Relaxed structures from a DFT study of a Ge vacancy near the interface of pseudomorphic Si0.5Ge0.5 on Si(001)

They can include metastable forms and reference structures, such as a clean host or a free molecule. Learned potentials proposed many of the starting structures, and made any amorphous part.

A periodic cell (Ge59Si180, charge -1, net moment 1 μB), relaxed in r2SCAN:
239
Lattice="12.174 0 0 0 12.174 0 0 0 33.1968" pbc="T T T"
Ge 7.905 0.598 0.713
Si 11.588 1.817 0.697
Si 3.042 3.023 0.745
Si 6.67 4.27 0.693
Ge 10.344 5.472 0.689
Ge 1.832 6.675 0.735
Si 5.456 7.968 0.705
Ge 9.114 9.163 0.717
Ge 0.63 10.311 0.719
Si 4.262 11.571 0.745
Ge 0.023 0.016 2.132
Si 3.64 1.207 2.127
Ge 7.247 2.457 2.129
Ge 10.993 3.627 2.121
Si 2.419 4.82 2.125
Ge 6.068 6.118 2.071
Ge 9.785 7.323 2.147
Si 1.229 8.5 2.149
Si 4.885 9.763 2.121
Si 8.475 10.958 2.143
Si 1.853 0.622 3.541
Si 5.431 1.792 3.526
Ge 9.123 3.045 3.544
Si 0.634 4.26 3.53
Ge 4.23 5.474 3.522
Ge 7.896 6.739 3.539
Si 11.635 7.88 3.539
Ge 3.053 9.152 3.547
Si 6.676 10.366 3.53
Ge 10.313 11.55 3.522
Si 6.079 0.007 4.91
Si 0.021 6.058 4.898
Si 3.65 7.299 4.934
Si 7.285 8.57 4.92
Ge 10.986 9.697 4.933
Si 2.457 11.016 4.94
Ge 9.725 1.2 5
Ge 1.202 2.438 4.97
Ge 4.869 3.613 4.962
Ge 8.488 4.89 4.973
Si 7.833 0.664 6.338
Ge 1.83 6.66 6.332
Ge 5.49 7.877 6.321
Si 4.275 11.602 6.298
Si 11.525 1.899 6.407
Si 3.033 3.057 6.376
Si 6.716 4.148 6.371
Ge 10.404 5.438 6.357
Ge 9.116 9.093 6.362
Ge 0.62 10.453 6.367
Ge 1.185 8.541 7.747
Ge 4.868 9.767 7.712
Ge 8.553 11.034 7.723
Si 12.162 0.118 7.79
Ge 3.719 1.241 7.765
Si 7.559 2.485 7.783
Si 10.653 3.564 7.818
Si 2.4 4.83 7.767
Ge 6.096 5.981 7.755
Si 9.715 7.24 7.76
Si 5.642 1.877 9.089
Ge 0.469 4.234 9.103
Si 4.23 5.4 9.146
Si 8.006 6.414 9.132
Si 1.831 0.667 9.157
Ge 11.481 7.984 9.187
Ge 3.033 9.155 9.179
Ge 6.746 10.29 9.155
Si 10.298 11.82 9.156
Ge 9.573 1.633 10.525
Si 4.876 3.597 10.52
Ge 8.707 4.39 10.457
Si 0.005 6.107 10.546
Ge 7.373 8.335 10.533
Si 10.859 9.913 10.525
Si 2.398 11.022 10.519
Ge 6.144 0.036 10.557
Si 1.229 2.465 10.558
Ge 3.666 7.245 10.563
Si 3.056 3.05 11.925
Ge 6.727 4.181 11.924
Ge 10.361 5.451 11.926
Si 1.813 6.637 11.939
Si 5.511 7.854 11.94
Si 9.123 9.182 11.928
Ge 0.567 10.397 11.91
Ge 4.227 11.611 11.92
Si 7.941 0.654 12.006
Ge 11.559 1.845 11.952
Si 3.641 1.26 13.331
Si 2.446 4.85 13.34
Ge 9.693 7.331 13.33
Ge 1.208 8.496 13.299
Ge 4.9 9.721 13.297
Si 8.559 10.986 13.327
Si 12.133 0.004 13.361
Si 7.295 2.408 13.408
Ge 10.998 3.675 13.44
Ge 6.088 6.053 13.379
Ge 1.814 0.623 14.714
Ge 3.065 9.079 14.747
Ge 6.731 10.389 14.742
Si 10.35 11.554 14.739
Ge 5.451 1.827 14.791
Si 9.103 3.065 14.764
Si 0.67 4.282 14.773
Si 4.232 5.448 14.764
Si 7.914 6.668 14.77
Ge 11.545 7.939 14.773
Ge 9.723 1.218 16.145
Ge 1.233 2.462 16.189
Si 4.854 3.676 16.175
Si 8.52 4.867 16.152
Ge 0.024 6.079 16.185
Si 3.661 7.255 16.162
Ge 7.316 8.502 16.167
Si 10.945 9.779 16.163
Ge 2.441 10.949 16.166
Si 6.074 12.171 16.187
Si 7.887 0.6 17.55
Si 6.693 4.273 17.523
Si 10.328 5.46 17.543
Si 5.456 7.897 17.543
Si 0.585 10.35 17.546
Si 11.556 1.829 17.56
Si 3.078 3.057 17.576
Si 1.86 6.705 17.569
Si 9.155 9.142 17.55
Si 4.278 11.563 17.562
Si 12.171 0.004 18.912
Si 3.666 1.217 18.92
Si 7.296 2.443 18.896
Si 10.945 3.651 18.917
Si 2.444 4.874 18.93
Si 6.087 6.085 18.908
Si 9.748 7.302 18.901
Si 1.218 8.53 18.91
Si 4.866 9.727 18.911
Si 8.517 10.956 18.912
Si 1.828 0.611 20.27
Si 5.486 1.831 20.28
Si 9.119 3.042 20.272
Si 0.605 4.262 20.273
Si 4.269 5.479 20.286
Si 7.916 6.7 20.265
Si 11.57 7.906 20.271
Si 3.04 9.137 20.277
Si 6.694 10.338 20.272
Si 10.344 11.568 20.273
Si 9.734 1.218 21.636
Si 1.216 2.436 21.634
Si 4.873 3.653 21.645
Si 8.519 4.873 21.632
Si 0.001 6.086 21.64
Si 3.652 7.309 21.638
Si 7.306 8.518 21.637
Si 10.955 9.737 21.63
Si 2.434 10.962 21.639
Si 6.091 12.171 21.633
Si 7.913 0.605 23
Si 11.562 1.827 22.995
Si 3.041 3.045 22.997
Si 6.699 4.264 23.002
Si 10.346 5.478 22.997
Si 1.827 6.696 23
Si 5.479 7.914 22.999
Si 9.132 9.129 22.997
Si 0.605 10.349 22.995
Si 4.263 11.569 22.997
Si 12.17 0.001 24.358
Si 3.652 1.22 24.359
Si 7.306 2.434 24.36
Si 10.955 3.653 24.36
Si 2.434 4.87 24.361
Si 6.086 6.088 24.363
Si 9.739 7.303 24.361
Si 1.215 8.524 24.359
Si 4.87 9.742 24.358
Si 8.522 10.954 24.361
Si 1.824 0.612 25.718
Si 5.479 1.827 25.72
Si 9.132 3.041 25.724
Si 0.606 4.265 25.722
Si 4.26 5.477 25.722
Si 7.914 6.694 25.724
Si 11.564 7.915 25.724
Si 3.042 9.133 25.717
Si 6.695 10.346 25.721
Si 10.346 11.566 25.724
Si 6.086 0 27.081
Si 9.739 1.217 27.089
Si 1.217 2.439 27.082
Si 4.871 3.651 27.084
Si 8.521 4.866 27.087
Si 12.171 6.09 27.087
Si 3.648 7.305 27.079
Si 7.303 8.52 27.084
Si 10.953 9.741 27.087
Si 2.434 10.96 27.077
Si 7.909 0.608 28.446
Si 11.569 1.829 28.447
Si 3.044 3.046 28.445
Si 10.345 5.478 28.45
Si 1.825 6.7 28.447
Si 5.474 7.907 28.439
Si 9.125 9.133 28.449
Si 0.611 10.354 28.441
Si 4.259 11.567 28.44
Si 6.695 4.255 28.45
Si 0.011 0.004 29.808
Si 3.65 1.218 29.805
Si 7.299 2.428 29.817
Si 10.958 3.652 29.813
Si 2.438 4.874 29.808
Si 6.078 6.082 29.806
Si 9.728 7.303 29.81
Si 1.216 8.532 29.804
Si 4.867 9.735 29.794
Si 8.518 10.961 29.812
Si 1.837 0.607 31.181
Si 5.465 1.827 31.179
Si 9.13 3.037 31.172
Si 0.618 4.256 31.169
Si 4.258 5.479 31.181
Si 7.896 6.696 31.171
Si 11.56 7.919 31.157
Si 3.048 9.134 31.164
Si 6.682 10.349 31.163
Si 10.356 11.574 31.162
Si 9.765 1.22 32.535
Si 1.233 2.434 32.545
Si 8.485 4.856 32.521
Si 0.005 6.093 32.502
Si 3.664 7.32 32.532
Si 7.274 8.524 32.526
Si 10.957 9.747 32.513
Si 2.472 10.957 32.539
Si 6.054 12.163 32.53
Si 4.847 3.648 32.55

A periodic cell (Ge59Si180), relaxed in r2SCAN:
239
Lattice="12.174 0 0 0 12.174 0 0 0 33.1968" pbc="T T T"
Ge 7.905 0.597 0.704
Si 11.59 1.814 0.69
Si 3.042 3.023 0.743
Si 6.669 4.271 0.685
Ge 10.345 5.472 0.68
Ge 1.834 6.675 0.734
Si 5.452 7.977 0.7
Ge 9.114 9.163 0.697
Ge 0.635 10.301 0.712
Si 4.262 11.571 0.744
Ge 0.034 0.009 2.116
Si 3.64 1.208 2.126
Ge 7.247 2.458 2.118
Ge 10.996 3.626 2.109
Si 2.423 4.82 2.124
Ge 6.061 6.123 2.056
Ge 9.789 7.329 2.128
Si 4.886 9.768 2.125
Si 8.473 10.951 2.125
Si 1.23 8.494 2.153
Si 1.853 0.615 3.539
Si 5.436 1.795 3.522
Ge 9.124 3.046 3.529
Si 0.632 4.257 3.526
Ge 4.234 5.481 3.522
Ge 7.888 6.768 3.505
Si 11.628 7.872 3.539
Ge 3.054 9.152 3.549
Si 6.683 10.375 3.531
Ge 10.325 11.521 3.486
Si 6.09 0.022 4.914
Ge 9.742 1.173 4.944
Ge 8.475 4.917 4.92
Si 0.012 6.045 4.9
Si 3.643 7.297 4.937
Si 7.282 8.575 4.918
Ge 10.991 9.693 4.93
Si 2.467 11.019 4.943
Ge 1.213 2.439 4.964
Ge 4.864 3.614 4.957
Si 7.884 0.655 6.322
Si 6.723 4.196 6.345
Ge 10.358 5.449 6.342
Ge 1.814 6.656 6.335
Ge 5.482 7.885 6.321
Si 4.293 11.61 6.302
Si 11.524 1.848 6.372
Si 3.035 3.059 6.385
Ge 9.117 9.093 6.357
Ge 0.629 10.445 6.364
Si 7.675 2.544 7.705
Si 10.546 3.502 7.721
Ge 4.874 9.773 7.716
Ge 8.577 11.033 7.731
Si 0.022 0.109 7.793
Ge 3.793 1.266 7.765
Si 2.331 4.81 7.765
Ge 6.063 5.99 7.762
Si 9.691 7.242 7.768
Ge 1.18 8.537 7.75
Si 5.748 1.918 9.109
Ge 0.364 4.195 9.117
Si 4.182 5.392 9.147
Si 7.974 6.432 9.147
Si 1.879 0.679 9.155
Ge 11.471 7.978 9.186
Ge 3.034 9.156 9.179
Ge 6.755 10.302 9.155
Si 10.328 11.81 9.168
Ge 9.602 1.608 10.548
Si 4.883 3.61 10.522
Ge 8.666 4.44 10.507
Si 12.147 6.098 10.546
Ge 7.364 8.354 10.546
Si 10.867 9.902 10.536
Si 2.41 11.026 10.519
Ge 6.171 0.048 10.562
Si 1.221 2.454 10.558
Ge 3.654 7.245 10.565
Si 3.055 3.051 11.92
Si 1.799 6.627 11.934
Si 5.501 7.859 11.945
Si 9.124 9.185 11.938
Ge 0.577 10.397 11.913
Ge 4.239 11.622 11.918
Si 7.955 0.657 12.022
Ge 11.572 1.834 11.977
Ge 6.703 4.199 11.96
Ge 10.349 5.461 11.956
Si 3.639 1.263 13.331
Si 2.445 4.849 13.339
Ge 1.206 8.49 13.299
Ge 4.9 9.729 13.299
Si 8.565 10.986 13.343
Si 7.296 2.412 13.418
Ge 10.995 3.672 13.45
Ge 6.079 6.074 13.402
Ge 9.686 7.342 13.353
Si 12.138 12.164 13.378
Ge 1.819 0.622 14.723
Ge 3.063 9.079 14.746
Ge 6.731 10.389 14.748
Ge 5.447 1.828 14.794
Si 9.102 3.065 14.776
Si 0.672 4.28 14.777
Si 4.224 5.45 14.773
Si 7.911 6.674 14.788
Ge 11.548 7.941 14.782
Si 10.353 11.551 14.755
Ge 9.723 1.218 16.155
Ge 1.233 2.462 16.195
Si 4.853 3.677 16.18
Si 8.519 4.868 16.162
Ge 0.025 6.077 16.19
Si 3.658 7.259 16.168
Ge 7.314 8.507 16.18
Si 10.946 9.777 16.176
Ge 2.441 10.946 16.171
Si 6.072 12.172 16.192
Si 6.691 4.272 17.529
Si 10.329 5.46 17.549
Si 7.885 0.599 17.555
Si 11.557 1.829 17.566
Si 3.078 3.056 17.58
Si 1.859 6.705 17.574
Si 5.453 7.898 17.55
Si 9.155 9.141 17.56
Si 0.586 10.35 17.555
Si 4.277 11.561 17.567
Si 12.171 0.003 18.918
Si 3.665 1.216 18.924
Si 7.295 2.442 18.901
Si 10.946 3.65 18.922
Si 2.444 4.873 18.934
Si 6.086 6.084 18.913
Si 9.748 7.3 18.908
Si 1.218 8.529 18.917
Si 4.864 9.727 18.917
Si 8.516 10.957 18.918
Si 1.828 0.61 20.275
Si 5.485 1.828 20.283
Si 9.119 3.041 20.275
Si 0.605 4.262 20.277
Si 4.269 5.479 20.289
Si 7.915 6.698 20.268
Si 11.569 7.905 20.276
Si 3.039 9.136 20.283
Si 6.694 10.337 20.277
Si 10.343 11.568 20.277
Si 9.733 1.218 21.639
Si 1.216 2.435 21.636
Si 4.872 3.651 21.647
Si 8.518 4.871 21.634
Si 0.001 6.084 21.643
Si 3.652 7.307 21.642
Si 7.306 8.517 21.64
Si 10.954 9.736 21.633
Si 2.434 10.961 21.642
Si 6.09 12.17 21.636
Si 7.912 0.603 23.001
Si 11.562 1.827 22.997
Si 3.041 3.043 22.999
Si 6.698 4.262 23.003
Si 10.345 5.476 22.998
Si 1.827 6.695 23.002
Si 5.479 7.912 23.001
Si 9.132 9.127 22.999
Si 0.604 10.348 22.997
Si 4.262 11.567 22.999
Si 12.169 0.001 24.36
Si 3.651 1.218 24.36
Si 7.306 2.432 24.361
Si 10.955 3.652 24.361
Si 2.434 4.869 24.362
Si 6.086 6.086 24.364
Si 9.739 7.301 24.362
Si 1.214 8.523 24.36
Si 4.87 9.74 24.359
Si 8.522 10.953 24.362
Si 1.824 0.612 25.718
Si 5.478 1.825 25.719
Si 9.131 3.04 25.724
Si 0.606 4.264 25.722
Si 4.26 5.475 25.722
Si 7.914 6.692 25.724
Si 11.563 7.914 25.724
Si 3.042 9.131 25.717
Si 6.695 10.345 25.722
Si 10.345 11.565 25.724
Si 9.739 1.216 27.088
Si 1.217 2.439 27.081
Si 4.871 3.648 27.083
Si 8.521 4.864 27.086
Si 12.171 6.088 27.086
Si 3.648 7.303 27.077
Si 7.303 8.518 27.083
Si 10.953 9.74 27.086
Si 2.434 10.959 27.075
Si 6.086 12.172 27.08
Si 7.909 0.607 28.444
Si 11.569 1.828 28.445
Si 3.044 3.045 28.444
Si 6.695 4.253 28.448
Si 10.345 5.476 28.448
Si 1.825 6.699 28.444
Si 5.474 7.905 28.436
Si 9.125 9.131 28.448
Si 0.61 10.353 28.438
Si 4.258 11.566 28.437
Si 0.013 0.004 29.805
Si 3.65 1.216 29.803
Si 7.299 2.426 29.814
Si 10.959 3.651 29.81
Si 2.438 4.873 29.805
Si 6.077 6.079 29.802
Si 9.729 7.301 29.807
Si 1.216 8.531 29.8
Si 4.867 9.734 29.789
Si 8.518 10.96 29.809
Si 1.837 0.604 31.179
Si 5.464 1.825 31.175
Si 9.13 3.036 31.168
Si 0.62 4.255 31.166
Si 4.257 5.48 31.179
Si 7.895 6.693 31.164
Si 11.561 7.917 31.153
Si 3.048 9.133 31.157
Si 6.681 10.349 31.158
Si 10.358 11.574 31.155
Si 9.766 1.218 32.529
Si 1.236 2.434 32.541
Si 4.845 3.647 32.546
Si 8.485 4.856 32.515
Si 0.008 6.092 32.498
Si 3.663 7.323 32.528
Si 7.271 8.521 32.517
Si 10.96 9.747 32.503
Si 2.475 10.952 32.535
Si 6.052 12.162 32.526

A periodic cell (Ge59Si180, charge +1, net moment 1 μB), relaxed in r2SCAN:
239
Lattice="12.174 0 0 0 12.174 0 0 0 33.1968" pbc="T T T"
Ge 7.908 0.593 0.705
Si 11.594 1.811 0.691
Si 3.046 3.02 0.747
Si 6.672 4.267 0.687
Ge 10.348 5.468 0.681
Ge 1.837 6.671 0.737
Si 5.457 7.973 0.704
Ge 9.116 9.159 0.702
Ge 0.636 10.298 0.715
Si 4.265 11.568 0.747
Ge 0.035 0.008 2.121
Si 3.643 1.206 2.131
Ge 7.25 2.453 2.12
Ge 10.998 3.624 2.112
Si 2.425 4.816 2.128
Ge 6.064 6.117 2.061
Ge 9.789 7.324 2.134
Si 4.889 9.766 2.127
Si 8.475 10.95 2.132
Si 1.229 8.49 2.156
Si 1.856 0.611 3.543
Si 5.442 1.791 3.528
Ge 9.127 3.041 3.532
Si 0.633 4.253 3.531
Ge 4.238 5.477 3.527
Ge 7.891 6.758 3.514
Si 11.629 7.867 3.543
Ge 3.056 9.148 3.548
Si 6.687 10.37 3.535
Ge 10.327 11.522 3.494
Si 6.091 0.017 4.921
Ge 8.477 4.905 4.933
Si 0.013 6.042 4.908
Si 3.642 7.295 4.936
Si 7.281 8.569 4.921
Ge 10.992 9.69 4.932
Si 2.468 11.013 4.942
Ge 9.743 1.177 4.957
Ge 1.214 2.437 4.968
Ge 4.867 3.608 4.963
Si 7.886 0.647 6.333
Ge 1.818 6.654 6.337
Ge 5.481 7.883 6.322
Si 4.292 11.603 6.303
Si 11.528 1.843 6.386
Si 3.037 3.055 6.388
Si 6.725 4.192 6.361
Ge 10.359 5.445 6.354
Ge 9.119 9.088 6.354
Ge 0.633 10.438 6.362
Si 7.627 2.521 7.73
Si 10.599 3.516 7.749
Ge 4.87 9.769 7.717
Ge 8.577 11.021 7.735
Si 0.023 0.096 7.794
Ge 3.777 1.256 7.763
Si 2.348 4.813 7.764
Ge 6.062 5.995 7.765
Si 9.693 7.244 7.77
Ge 1.184 8.533 7.751
Si 5.715 1.903 9.117
Ge 0.398 4.203 9.125
Si 7.972 6.449 9.146
Si 1.874 0.67 9.157
Si 4.189 5.394 9.151
Ge 11.478 7.974 9.186
Ge 3.035 9.153 9.181
Ge 6.751 10.3 9.155
Si 10.335 11.787 9.167
Ge 9.61 1.586 10.527
Si 4.876 3.609 10.523
Ge 8.663 4.453 10.482
Si 12.157 6.101 10.548
Ge 7.359 8.361 10.548
Si 10.872 9.889 10.538
Si 2.409 11.02 10.52
Ge 6.16 0.04 10.562
Si 1.229 2.451 10.557
Ge 3.655 7.245 10.566
Si 3.055 3.05 11.925
Ge 6.705 4.196 11.947
Ge 10.353 5.46 11.944
Si 1.805 6.629 11.937
Si 5.5 7.859 11.945
Si 9.125 9.184 11.936
Ge 0.58 10.392 11.914
Ge 4.234 11.614 11.922
Si 7.951 0.656 12.009
Ge 11.575 1.837 11.968
Si 3.639 1.261 13.33
Si 2.444 4.849 13.339
Ge 9.683 7.339 13.347
Ge 1.208 8.488 13.302
Ge 4.898 9.726 13.302
Si 8.567 10.987 13.335
Si 7.3 2.412 13.408
Ge 10.988 3.671 13.442
Ge 6.08 6.073 13.396
Si 12.137 12.163 13.371
Ge 1.818 0.623 14.72
Ge 6.732 10.39 14.744
Si 10.352 11.554 14.749
Ge 5.45 1.827 14.789
Si 9.101 3.063 14.773
Si 0.669 4.279 14.772
Si 4.225 5.448 14.77
Si 7.912 6.67 14.783
Ge 11.548 7.937 14.778
Ge 3.064 9.079 14.751
Ge 9.722 1.218 16.153
Ge 1.229 2.462 16.191
Si 4.853 3.676 16.176
Si 8.518 4.867 16.16
Ge 0.021 6.075 16.188
Si 3.658 7.257 16.167
Ge 7.314 8.507 16.176
Si 10.943 9.776 16.17
Ge 2.438 10.947 16.17
Si 6.073 12.172 16.188
Si 6.691 4.271 17.527
Si 10.327 5.459 17.549
Si 5.454 7.897 17.548
Si 7.885 0.599 17.554
Si 11.555 1.829 17.565
Si 3.078 3.055 17.576
Si 1.859 6.703 17.572
Si 9.155 9.14 17.558
Si 0.584 10.348 17.551
Si 4.278 11.562 17.564
Si 12.169 0.002 18.916
Si 3.663 1.216 18.922
Si 7.294 2.442 18.901
Si 10.945 3.65 18.922
Si 2.443 4.872 18.932
Si 6.086 6.084 18.912
Si 9.748 7.3 18.907
Si 1.216 8.528 18.914
Si 4.863 9.728 18.915
Si 8.515 10.956 18.916
Si 1.827 0.609 20.273
Si 5.484 1.828 20.282
Si 9.118 3.04 20.276
Si 0.605 4.261 20.276
Si 4.269 5.478 20.287
Si 7.916 6.698 20.268
Si 11.569 7.905 20.276
Si 3.039 9.135 20.281
Si 6.693 10.336 20.276
Si 10.343 11.567 20.277
Si 9.732 1.217 21.639
Si 1.215 2.434 21.636
Si 4.872 3.651 21.646
Si 8.518 4.871 21.634
Si 0.001 6.084 21.642
Si 3.651 7.307 21.641
Si 7.305 8.517 21.64
Si 10.954 9.736 21.633
Si 2.433 10.961 21.641
Si 6.089 12.17 21.636
Si 7.912 0.602 23.002
Si 11.562 1.825 22.997
Si 3.041 3.042 22.998
Si 6.699 4.261 23.003
Si 10.346 5.476 22.998
Si 1.827 6.694 23.001
Si 5.479 7.911 23.001
Si 9.132 9.126 23
Si 0.605 10.347 22.997
Si 4.262 11.566 22.998
Si 12.17 0 24.36
Si 3.652 1.218 24.359
Si 7.306 2.432 24.361
Si 10.955 3.651 24.361
Si 2.434 4.868 24.362
Si 6.087 6.086 24.364
Si 9.739 7.301 24.362
Si 1.214 8.522 24.36
Si 4.87 9.739 24.359
Si 8.522 10.952 24.363
Si 1.825 0.61 25.718
Si 5.479 1.824 25.719
Si 9.133 3.039 25.724
Si 0.608 4.262 25.722
Si 4.261 5.473 25.722
Si 7.915 6.691 25.724
Si 11.564 7.912 25.724
Si 3.043 9.13 25.717
Si 6.696 10.343 25.722
Si 10.347 11.564 25.724
Si 9.74 1.215 27.089
Si 1.219 2.438 27.082
Si 4.872 3.647 27.084
Si 8.522 4.863 27.087
Si 12.172 6.088 27.087
Si 3.649 7.302 27.078
Si 7.304 8.517 27.083
Si 10.954 9.739 27.086
Si 2.435 10.958 27.076
Si 6.087 12.172 27.08
Si 7.91 0.605 28.445
Si 11.571 1.826 28.446
Si 3.046 3.043 28.444
Si 6.697 4.251 28.448
Si 10.348 5.474 28.448
Si 1.827 6.697 28.445
Si 5.476 7.903 28.437
Si 9.127 9.129 28.448
Si 0.612 10.351 28.438
Si 4.26 11.564 28.438
Si 0.014 0.003 29.806
Si 3.652 1.215 29.804
Si 7.301 2.425 29.815
Si 10.961 3.649 29.811
Si 2.441 4.872 29.806
Si 6.079 6.078 29.803
Si 9.731 7.301 29.807
Si 1.218 8.53 29.801
Si 4.869 9.732 29.79
Si 8.519 10.958 29.81
Si 1.84 0.601 31.18
Si 5.467 1.823 31.176
Si 9.133 3.033 31.168
Si 0.623 4.252 31.167
Si 4.261 5.478 31.18
Si 7.898 6.692 31.166
Si 11.564 7.915 31.154
Si 3.051 9.131 31.16
Si 6.683 10.347 31.159
Si 10.36 11.571 31.156
Si 9.768 1.216 32.531
Si 1.239 2.432 32.543
Si 4.848 3.645 32.547
Si 8.487 4.854 32.516
Si 0.011 6.09 32.5
Si 3.666 7.32 32.53
Si 7.273 8.52 32.52
Si 10.96 9.745 32.506
Si 2.476 10.95 32.538
Si 6.054 12.16 32.528
